Relaxed structures from a DFT study of Sn on Mo's site at the 1/2⟨111⟩ 71° mixed dislocation in Mo (Im-3m)

They can include metastable forms and reference structures, such as a clean host or a free molecule. Learned potentials proposed many of the starting structures, and made any amorphous part.

The defect in the dipole's cell (Mo608Sn), relaxed in PBEsol with the first 420 atoms held:
609
Lattice="37.2058 0 -0.4518 1.2365 31.0146 0.4354 0 0 8.1315" pbc="T T T"
Mo 36.503 13.11 -0.17
Mo 32.739 15.192 -0.154
Mo 32.927 1.933 -0.083
Mo 28.993 4.07 -0.117
Mo 36.82 4.25 -0.085
Mo 21.181 4.267 -0.144
Mo 25.13 6.333 -0.12
Mo 32.86 6.316 -0.112
Mo 17.371 6.608 -0.111
Mo 28.992 8.49 -0.117
Mo 36.648 8.634 -0.127
Mo 21.357 8.67 -0.1
Mo 32.789 10.741 -0.128
Mo 25.204 10.775 -0.101
Mo 28.992 12.929 -0.115
Mo 21.506 13.174 -0.055
Mo 13.905 9.036 0.001
Mo 17.725 11.089 -0.047
Mo 14.124 13.567 0.037
Mo 17.855 15.637 0.018
Mo 10.41 11.468 0.111
Mo 10.399 15.875 0.106
Mo 6.924 9.01 0.228
Mo 6.688 13.537 0.182
Mo 2.95 15.581 0.2
Mo 3.434 6.584 0.337
Mo 3.089 11.046 0.273
Mo 3.693 2.279 0.429
Mo 7.634 4.643 0.438
Mo 38.205 30.953 0.424
Mo 7.77 0.3 0.521
Mo 15.705 0.194 0.643
Mo 11.747 2.535 0.604
Mo 15.888 4.507 0.737
Mo 11.963 6.821 0.708
Mo 35.222 15.301 0.719
Mo 35.569 2.031 0.842
Mo 31.592 4.093 0.797
Mo 23.794 4.17 0.767
Mo 27.705 6.286 0.785
Mo 35.445 6.386 0.794
Mo 19.969 6.503 0.786
Mo 31.546 8.502 0.784
Mo 23.896 8.584 0.795
Mo 16.336 8.886 0.841
Mo 27.727 10.72 0.792
Mo 35.31 10.815 0.764
Mo 20.198 10.967 0.831
Mo 31.505 12.939 0.774
Mo 23.987 13.062 0.827
Mo 16.582 13.432 0.902
Mo 5.072 28.987 0.946
Mo 9.275 9.206 1.041
Mo 12.848 11.391 0.952
Mo 9.16 13.642 1.036
Mo 12.898 15.846 0.98
Mo 16.654 17.957 0.961
Mo 9.136 18.08 1.014
Mo 5.331 20.204 1.024
Mo 12.914 20.298 0.997
Mo 1.457 22.284 1.022
Mo 9.094 22.517 1.004
Mo 5.196 24.632 0.994
Mo 12.935 24.733 1.003
Mo 1.182 26.657 0.961
Mo 9.049 26.926 0.991
Mo 12.955 29.146 1.013
Mo 5.542 11.198 1.137
Mo 5.418 15.718 1.07
Mo 1.664 17.777 1.082
Mo 6.079 6.699 1.244
Mo 1.978 8.735 1.219
Mo 1.771 13.242 1.159
Mo 2.253 4.361 1.279
Mo 2.436 0.066 1.365
Mo 6.379 2.417 1.367
Mo 36.948 28.74 1.36
Mo 10.411 0.344 1.469
Mo 10.405 4.759 1.465
Mo 37.551 19.973 1.516
Mo 37.207 24.435 1.452
Mo 14.434 2.425 1.569
Mo 37.691 15.438 1.589
Mo 26.396 4.1 1.68
Mo 34.199 4.157 1.712
Mo 18.549 4.379 1.656
Mo 30.28 6.28 1.691
Mo 22.553 6.41 1.687
Mo 14.726 6.717 1.691
Mo 26.442 8.519 1.693
Mo 34.1 8.553 1.686
Mo 18.83 8.77 1.719
Mo 30.258 10.707 1.687
Mo 22.694 10.862 1.719
Mo 26.483 12.975 1.71
Mo 34.012 13.005 1.66
Mo 15.277 11.234 1.798
Mo 19.039 13.299 1.776
Mo 11.562 9.219 1.891
Mo 11.65 13.653 1.893
Mo 7.902 15.827 1.942
Mo 15.384 15.757 1.855
Mo 11.649 18.09 1.903
Mo 15.437 20.244 1.889
Mo 7.852 20.278 1.916
Mo 3.993 22.384 1.915
Mo 11.648 22.529 1.905
Mo 7.78 24.703 1.9
Mo 3.821 26.769 1.873
Mo 11.648 26.949 1.905
Mo 7.714 29.086 1.871
Mo 15.577 29.082 1.937
Mo 7.973 11.368 1.982
Mo 4.231 13.387 2.03
Mo 4.138 17.908 1.959
Mo 0.83 6.478 2.149
Mo 4.482 8.855 2.097
Mo 0.609 10.919 2.105
Mo 1.02 2.149 2.216
Mo 4.919 4.491 2.198
Mo 8.834 6.815 2.218
Mo 35.532 30.827 2.206
Mo 5.109 0.192 2.293
Mo 9.07 2.532 2.331
Mo 13.05 0.301 2.416
Mo 17.114 2.289 2.507
Mo 13.177 4.653 2.495
Mo 36.503 13.11 2.54
Mo 36.41 17.632 2.47
Mo 32.927 1.933 2.628
Mo 28.993 4.07 2.593
Mo 36.82 4.25 2.625
Mo 21.181 4.267 2.567
Mo 25.13 6.333 2.59
Mo 32.86 6.316 2.599
Mo 17.371 6.608 2.6
Mo 28.992 8.49 2.594
Mo 36.648 8.634 2.584
Mo 21.357 8.67 2.61
Mo 32.789 10.741 2.583
Mo 25.204 10.775 2.61
Mo 28.992 12.929 2.596
Mo 32.739 15.192 2.556
Mo 13.905 9.036 2.712
Mo 17.725 11.089 2.663
Mo 21.506 13.174 2.656
Mo 14.124 13.567 2.748
Mo 17.855 15.637 2.729
Mo 2.414 28.87 2.735
Mo 10.41 11.467 2.822
Mo 10.399 15.875 2.816
Mo 6.629 18.014 2.839
Mo 14.158 18.044 2.789
Mo 2.826 20.1 2.846
Mo 10.383 20.311 2.812
Mo 6.541 22.465 2.813
Mo 14.199 22.5 2.805
Mo 2.604 24.541 2.802
Mo 10.36 24.739 2.807
Mo 6.441 26.862 2.786
Mo 14.244 26.919 2.819
Mo 10.339 29.147 2.796
Mo 6.924 9.01 2.939
Mo 6.688 13.537 2.893
Mo 2.95 15.581 2.911
Mo 3.434 6.584 3.047
Mo 3.089 11.046 2.983
Mo 3.693 2.279 3.139
Mo 7.634 4.643 3.148
Mo 38.205 30.953 3.135
Mo 7.77 0.3 3.232
Mo 11.747 2.535 3.315
Mo 15.705 0.194 3.353
Mo 15.888 4.507 3.448
Mo 11.963 6.821 3.419
Mo 35.222 15.301 3.429
Mo 31.592 4.093 3.508
Mo 23.794 4.17 3.477
Mo 27.705 6.286 3.495
Mo 35.445 6.386 3.505
Mo 19.969 6.503 3.497
Mo 31.546 8.502 3.495
Mo 23.896 8.584 3.505
Mo 27.727 10.72 3.502
Mo 35.31 10.815 3.475
Mo 20.198 10.967 3.542
Mo 31.505 12.939 3.485
Mo 23.987 13.062 3.537
Mo 35.569 2.031 3.553
Mo 16.336 8.886 3.552
Mo 16.582 13.432 3.612
Mo 12.848 11.391 3.662
Mo 9.16 13.642 3.746
Mo 12.898 15.846 3.691
Mo 16.654 17.957 3.672
Mo 9.136 18.08 3.725
Mo 5.331 20.204 3.735
Mo 12.914 20.298 3.707
Mo 1.457 22.284 3.732
Mo 9.094 22.517 3.714
Mo 5.196 24.632 3.704
Mo 12.935 24.733 3.714
Mo 1.182 26.657 3.671
Mo 9.049 26.926 3.701
Mo 5.072 28.987 3.657
Mo 12.955 29.146 3.724
Mo 9.274 9.205 3.752
Mo 5.542 11.198 3.848
Mo 5.418 15.718 3.78
Mo 1.664 17.777 3.792
Mo 1.978 8.735 3.929
Mo 1.771 13.242 3.869
Mo 2.253 4.361 3.99
Mo 6.079 6.699 3.954
Mo 2.436 0.066 4.075
Mo 6.379 2.417 4.078
Mo 36.948 28.74 4.071
Mo 10.411 0.344 4.179
Mo 10.405 4.759 4.176
Mo 37.551 19.973 4.227
Mo 37.207 24.435 4.163
Mo 14.434 2.425 4.279
Mo 37.691 15.438 4.299
Mo 26.396 4.1 4.39
Mo 34.199 4.157 4.423
Mo 18.549 4.379 4.367
Mo 30.28 6.28 4.402
Mo 22.553 6.41 4.398
Mo 14.726 6.717 4.402
Mo 26.442 8.519 4.404
Mo 34.1 8.553 4.396
Mo 18.83 8.77 4.429
Mo 30.258 10.707 4.397
Mo 22.694 10.862 4.429
Mo 26.483 12.975 4.42
Mo 34.012 13.005 4.37
Mo 15.277 11.234 4.509
Mo 19.039 13.299 4.487
Mo 11.562 9.219 4.602
Mo 11.65 13.653 4.603
Mo 15.384 15.757 4.565
Mo 11.649 18.09 4.613
Mo 15.437 20.244 4.6
Mo 7.852 20.278 4.627
Mo 3.993 22.384 4.626
Mo 11.648 22.529 4.616
Mo 7.78 24.703 4.61
Mo 3.821 26.769 4.584
Mo 11.648 26.949 4.616
Mo 7.714 29.086 4.581
Mo 15.577 29.082 4.647
Mo 7.973 11.368 4.693
Mo 4.231 13.387 4.741
Mo 7.902 15.827 4.653
Mo 4.138 17.908 4.669
Mo 4.482 8.855 4.808
Mo 0.609 10.919 4.816
Mo 1.02 2.149 4.926
Mo 4.919 4.491 4.909
Mo 0.83 6.478 4.86
Mo 8.834 6.815 4.928
Mo 35.532 30.827 4.917
Mo 5.109 0.192 5.004
Mo 9.07 2.532 5.041
Mo 13.05 0.301 5.126
Mo 17.114 2.289 5.218
Mo 13.177 4.653 5.205
Mo 36.41 17.632 5.18
Mo 32.927 1.933 5.338
Mo 28.993 4.07 5.304
Mo 36.82 4.25 5.336
Mo 21.181 4.267 5.277
Mo 25.13 6.333 5.301
Mo 32.86 6.316 5.309
Mo 17.371 6.608 5.31
Mo 28.992 8.49 5.304
Mo 36.648 8.634 5.294
Mo 21.357 8.67 5.321
Mo 32.788 10.741 5.293
Mo 25.204 10.775 5.32
Mo 28.992 12.929 5.307
Mo 36.503 13.11 5.251
Mo 32.739 15.192 5.267
Mo 13.905 9.036 5.422
Mo 17.725 11.089 5.374
Mo 21.506 13.174 5.366
Mo 17.855 15.637 5.439
Mo 2.414 28.87 5.445
Mo 10.41 11.467 5.532
Mo 14.124 13.567 5.459
Mo 10.399 15.875 5.527
Mo 14.158 18.044 5.5
Mo 10.383 20.311 5.522
Mo 6.541 22.465 5.524
Mo 14.199 22.5 5.516
Mo 2.604 24.541 5.512
Mo 10.36 24.739 5.518
Mo 6.441 26.862 5.497
Mo 14.244 26.919 5.529
Mo 10.339 29.147 5.507
Mo 6.924 9.01 5.649
Mo 6.688 13.537 5.603
Mo 2.95 15.581 5.621
Mo 6.629 18.014 5.55
Mo 2.826 20.1 5.556
Mo 3.089 11.046 5.694
Mo 3.693 2.279 5.85
Mo 3.434 6.584 5.758
Mo 38.205 30.953 5.845
Mo 7.77 0.3 5.942
Mo 7.634 4.642 5.859
Mo 11.747 2.535 6.025
Mo 15.705 0.194 6.064
Mo 11.963 6.821 6.129
Mo 35.222 15.301 6.14
Mo 31.592 4.093 6.218
Mo 23.794 4.17 6.188
Mo 15.888 4.507 6.158
Mo 27.705 6.286 6.206
Mo 35.445 6.386 6.215
Mo 19.969 6.503 6.207
Mo 31.546 8.502 6.205
Mo 23.896 8.584 6.216
Mo 27.727 10.72 6.213
Mo 35.31 10.815 6.185
Mo 31.505 12.939 6.195
Mo 23.987 13.062 6.248
Mo 35.569 2.031 6.263
Mo 16.336 8.886 6.262
Mo 20.198 10.967 6.252
Mo 16.582 13.432 6.323
Mo 12.848 11.39 6.373
Mo 12.898 15.846 6.401
Mo 16.654 17.957 6.382
Mo 9.136 18.08 6.435
Mo 5.331 20.204 6.445
Mo 12.914 20.298 6.418
Mo 1.457 22.284 6.443
Mo 9.094 22.517 6.425
Mo 5.196 24.632 6.415
Mo 12.935 24.733 6.424
Mo 1.182 26.657 6.382
Mo 9.049 26.926 6.412
Mo 5.072 28.987 6.367
Mo 12.955 29.146 6.434
Mo 9.274 9.206 6.463
Mo 9.16 13.642 6.457
Mo 5.418 15.718 6.491
Mo 1.664 17.777 6.503
Mo 1.978 8.735 6.64
Mo 5.542 11.198 6.558
Mo 1.771 13.242 6.58
Mo 2.253 4.361 6.7
Mo 6.079 6.699 6.665
Mo 2.436 0.066 6.786
Mo 6.379 2.417 6.789
Mo 36.948 28.74 6.781
Mo 10.411 0.344 6.89
Mo 10.405 4.758 6.887
Mo 37.551 19.973 6.937
Mo 37.207 24.435 6.873
Mo 14.434 2.425 6.99
Mo 37.691 15.438 7.009
Mo 26.396 4.1 7.101
Mo 34.199 4.157 7.134
Mo 18.549 4.379 7.078
Mo 30.28 6.28 7.113
Mo 22.553 6.41 7.109
Mo 14.726 6.717 7.113
Mo 26.442 8.519 7.115
Mo 34.1 8.553 7.107
Mo 18.83 8.77 7.14
Mo 30.258 10.707 7.108
Mo 22.694 10.862 7.14
Mo 26.483 12.975 7.131
Mo 34.012 13.005 7.081
Mo 15.277 11.234 7.22
Mo 19.039 13.299 7.198
Mo 11.562 9.219 7.313
Mo 11.65 13.653 7.314
Mo 15.384 15.757 7.276
Mo 11.649 18.09 7.324
Mo 15.437 20.244 7.311
Mo 7.852 20.278 7.338
Mo 3.993 22.384 7.337
Mo 11.648 22.529 7.327
Mo 7.78 24.703 7.321
Mo 3.821 26.769 7.295
Mo 11.648 26.949 7.327
Mo 7.714 29.086 7.292
Mo 7.973 11.368 7.404
Mo 7.902 15.827 7.364
Mo 4.138 17.908 7.38
Mo 15.577 29.082 7.358
Mo 4.482 8.855 7.519
Mo 0.609 10.919 7.527
Mo 4.231 13.387 7.452
Mo 1.02 2.149 7.637
Mo 4.919 4.491 7.62
Mo 0.83 6.478 7.571
Mo 8.834 6.815 7.639
Mo 35.532 30.827 7.627
Mo 5.109 0.192 7.715
Mo 13.05 0.301 7.837
Mo 9.07 2.532 7.752
Mo 17.114 2.289 7.929
Mo 13.177 4.653 7.916
Mo 36.41 17.632 7.89
Mo 14.158 18.044 8.211
Mo 10.383 20.311 8.233
Mo 6.541 22.465 8.235
Mo 14.199 22.5 8.227
Mo 2.604 24.541 8.223
Mo 10.36 24.739 8.229
Mo 6.441 26.862 8.208
Mo 14.244 26.919 8.24
Mo 2.414 28.87 8.156
Mo 10.339 29.147 8.218
Mo 6.629 18.014 8.261
Mo 2.826 20.1 8.267
Mo 25.064 1.935 -0.143
Mo 25.255 15.253 -0.072
Mo 21.595 17.711 0.008
Mo 21.785 22.231 0.064
Sn 26.051 24.281 0.15
Mo 22.1 26.63 0.144
Mo 26.228 28.593 0.246
Mo 22.28 30.942 0.228
Mo 30.238 30.688 0.33
Mo 30.308 26.306 0.354
Mo 34.274 28.61 0.427
Mo 34.573 24.32 0.549
Mo 35.09 19.826 0.646
Mo 19.781 2.156 0.723
Mo 31.48 17.382 0.743
Mo 31.323 21.84 0.73
Mo 27.685 1.877 0.78
Mo 27.744 15.168 0.803
Mo 27.779 19.607 0.817
Mo 20.316 15.503 0.891
Mo 24.05 17.57 0.878
Mo 24.26 22.078 0.927
Mo 20.432 20.044 0.952
Mo 16.743 22.438 0.994
Mo 20.667 24.511 1.008
Mo 16.849 26.851 1.022
Mo 24.751 26.54 1.121
Mo 20.873 28.854 1.077
Mo 28.92 24.244 1.188
Mo 28.924 28.503 1.217
Mo 24.943 30.814 1.158
Mo 32.879 30.73 1.275
Mo 33.035 26.392 1.361
Mo 33.692 22.018 1.549
Mo 18.374 0.065 1.573
Mo 22.431 2.035 1.645
Mo 33.95 17.489 1.601
Mo 30.304 1.878 1.707
Mo 30.243 15.146 1.678
Mo 26.512 17.435 1.736
Mo 30.217 19.56 1.659
Mo 26.697 21.977 1.743
Mo 22.782 15.374 1.765
Mo 19.13 17.841 1.84
Mo 22.902 19.916 1.823
Mo 19.278 22.349 1.889
Mo 23.281 24.399 1.91
Mo 15.512 24.687 1.909
Mo 19.467 26.75 1.937
Mo 23.534 28.725 2.014
Mo 27.517 26.363 2.05
Mo 27.597 30.719 2.1
Mo 31.596 28.513 2.184
Mo 31.825 24.216 2.298
Mo 35.731 26.529 2.303
Mo 36.151 22.164 2.399
Mo 32.654 19.665 2.505
Mo 25.064 1.934 2.569
Mo 25.255 15.254 2.638
Mo 28.993 17.36 2.595
Mo 29.035 21.787 2.579
Mo 21.592 17.708 2.718
Mo 25.352 19.753 2.68
Mo 17.944 20.158 2.78
Mo 21.795 22.239 2.778
Mo 18.088 24.612 2.813
Mo 25.954 24.308 2.914
Mo 22.101 26.63 2.858
Mo 18.219 28.978 2.864
Mo 22.278 30.946 2.942
Mo 26.227 28.588 2.962
Mo 30.239 30.69 3.042
Mo 30.302 26.303 3.075
Mo 34.274 28.609 3.138
Mo 34.573 24.319 3.259
Mo 19.783 2.153 3.434
Mo 35.09 19.825 3.357
Mo 31.328 21.838 3.441
Mo 27.684 1.881 3.489
Mo 27.743 15.166 3.512
Mo 31.482 17.382 3.453
Mo 27.778 19.611 3.519
Mo 20.317 15.505 3.601
Mo 24.048 17.568 3.583
Mo 24.283 22.103 3.638
Mo 20.434 20.046 3.66
Mo 16.742 22.436 3.703
Mo 20.683 24.512 3.713
Mo 16.848 26.851 3.732
Mo 24.773 26.502 3.809
Mo 20.873 28.855 3.787
Mo 28.833 24.215 3.87
Mo 28.912 28.486 3.916
Mo 24.944 30.814 3.869
Mo 32.884 30.73 3.983
Mo 33.03 26.387 4.069
Mo 18.372 0.064 4.286
Mo 33.95 17.489 4.312
Mo 33.694 22.017 4.261
Mo 30.303 1.877 4.419
Mo 22.431 2.036 4.358
Mo 30.243 15.146 4.39
Mo 26.515 17.434 4.447
Mo 30.218 19.557 4.372
Mo 26.703 21.918 4.442
Mo 22.781 15.371 4.476
Mo 22.905 19.914 4.533
Mo 19.129 17.841 4.552
Mo 19.278 22.352 4.6
Mo 23.276 24.397 4.618
Mo 15.511 24.687 4.62
Mo 19.469 26.748 4.65
Mo 23.551 28.702 4.729
Mo 27.52 26.361 4.753
Mo 27.599 30.715 4.812
Mo 31.595 28.514 4.895
Mo 31.827 24.21 5.017
Mo 35.732 26.53 5.014
Mo 36.152 22.162 5.109
Mo 32.655 19.663 5.216
Mo 25.065 1.934 5.279
Mo 25.255 15.254 5.348
Mo 28.994 17.356 5.304
Mo 29.033 21.785 5.29
Mo 21.593 17.708 5.426
Mo 25.344 19.736 5.383
Mo 17.943 20.157 5.489
Mo 21.792 22.233 5.48
Mo 25.97 24.252 5.493
Mo 18.087 24.612 5.522
Mo 22.106 26.63 5.564
Mo 18.217 28.978 5.573
Mo 22.282 30.942 5.65
Mo 26.221 28.583 5.666
Mo 30.243 30.695 5.747
Mo 30.3 26.291 5.773
Mo 34.273 28.609 5.847
Mo 34.576 24.32 5.967
Mo 19.783 2.154 6.145
Mo 35.091 19.825 6.067
Mo 27.685 1.879 6.202
Mo 27.743 15.166 6.224
Mo 31.48 17.381 6.165
Mo 27.783 19.593 6.233
Mo 31.324 21.836 6.154
Mo 20.317 15.505 6.313
Mo 24.05 17.565 6.296
Mo 24.261 22.09 6.332
Mo 20.431 20.043 6.372
Mo 16.743 22.437 6.415
Mo 20.679 24.511 6.427
Mo 16.849 26.85 6.444
Mo 24.804 26.454 6.518
Mo 20.874 28.853 6.498
Mo 28.844 24.228 6.566
Mo 28.928 28.506 6.627
Mo 24.943 30.814 6.58
Mo 32.882 30.731 6.696
Mo 33.036 26.391 6.779
Mo 18.375 0.063 6.995
Mo 33.95 17.488 7.023
Mo 33.694 22.017 6.969
Mo 30.305 1.881 7.129
Mo 22.431 2.034 7.066
Mo 30.244 15.143 7.1
Mo 30.217 19.561 7.085
Mo 26.687 21.876 7.119
Mo 22.781 15.373 7.186
Mo 26.512 17.432 7.159
Mo 22.895 19.9 7.242
Mo 19.13 17.84 7.262
Mo 19.279 22.349 7.308
Mo 23.244 24.383 7.32
Mo 15.51 24.688 7.331
Mo 27.588 26.424 7.438
Mo 19.469 26.75 7.358
Mo 23.543 28.713 7.428
Mo 27.598 30.717 7.519
Mo 31.596 28.511 7.602
Mo 31.859 24.21 7.723
Mo 35.73 26.53 7.724
Mo 36.151 22.163 7.82
Mo 32.655 19.664 7.927
Mo 28.991 17.361 8.016
Mo 29.022 21.798 8
Mo 25.345 19.747 8.097
Mo 17.943 20.157 8.2
Mo 18.093 24.611 8.233
Mo 18.217 28.979 8.284
